Relaxed surfaces of Ti2InN (P63/mmc)

Miller indices refer to the conventional cell with roughly a = 3.1 Å, c = 14.0 Å. A slab's termination, or an adsorbate's site, needn't be the most stable one. Unless it was free, the lattice is the bulk crystal's, which may come from another functional.

A (0001) slab with CO added as an adsorbate (CIn8N8OTi16), relaxed in RPBE with the first 16 atoms held:
34
Lattice="6.2326 0 0 -3.1163 5.3976 0 0 0 26.4371" pbc="T T F"
In 0 1.799 6.027
In 3.116 1.799 6.027
In -1.558 4.498 6.027
In 1.558 4.498 6.027
Ti 1.558 0.9 8.533
Ti 4.674 0.9 8.533
Ti 0 3.598 8.533
Ti 3.116 3.598 8.533
N 0 0 9.641
N 3.116 0 9.641
N -1.558 2.699 9.641
N 1.558 2.699 9.641
Ti 0 1.799 10.754
Ti 3.116 1.799 10.754
Ti -1.558 4.498 10.754
Ti 1.558 4.498 10.754
In 1.555 0.901 13.181
In 4.668 0.895 13.182
In 0.001 3.607 13.182
In 3.122 3.595 13.195
Ti -0.015 1.808 15.565
Ti 3.104 1.769 15.639
Ti -1.538 4.523 15.639
Ti 1.551 4.502 15.631
N 6.23 0.002 16.71
N -1.548 2.693 16.69
N 1.555 2.7 16.71
N 0.003 5.396 16.771
Ti 3.17 3.567 17.806
Ti 4.732 0.908 17.876
Ti 1.405 0.988 17.939
Ti 0.021 3.544 17.876
C 0.049 1.771 19.146
O -1.072 2.418 19.453

A (0001) slab with CO added as an adsorbate (CIn8N8OTi16), relaxed in RPBE with the first 16 atoms held:
34
Lattice="6.2326 0 0 -3.1163 5.3976 0 0 0 26.4371" pbc="T T F"
In 0 1.799 6.027
In 3.116 1.799 6.027
In -1.558 4.498 6.027
In 1.558 4.498 6.027
Ti 1.558 0.9 8.533
Ti 4.674 0.9 8.533
Ti 0 3.598 8.533
Ti 3.116 3.598 8.533
N 0 0 9.641
N 3.116 0 9.641
N -1.558 2.699 9.641
N 1.558 2.699 9.641
Ti 0 1.799 10.754
Ti 3.116 1.799 10.754
Ti -1.558 4.498 10.754
Ti 1.558 4.498 10.754
In 1.55 0.902 13.195
In 4.682 0.902 13.195
In 0 3.593 13.189
In 3.116 3.597 13.167
Ti 3.116 1.807 15.617
Ti -1.593 4.473 15.613
Ti 1.593 4.473 15.613
Ti 0 1.813 15.687
N 3.116 0.002 16.565
N -1.56 2.709 16.784
N 1.56 2.709 16.784
N 3.116 5.371 16.753
Ti 1.585 0.851 17.846
Ti 4.648 0.851 17.846
Ti 3.116 3.561 17.838
Ti 0 3.783 17.942
C 0 5.351 19.174
O 3.116 1.297 19.332
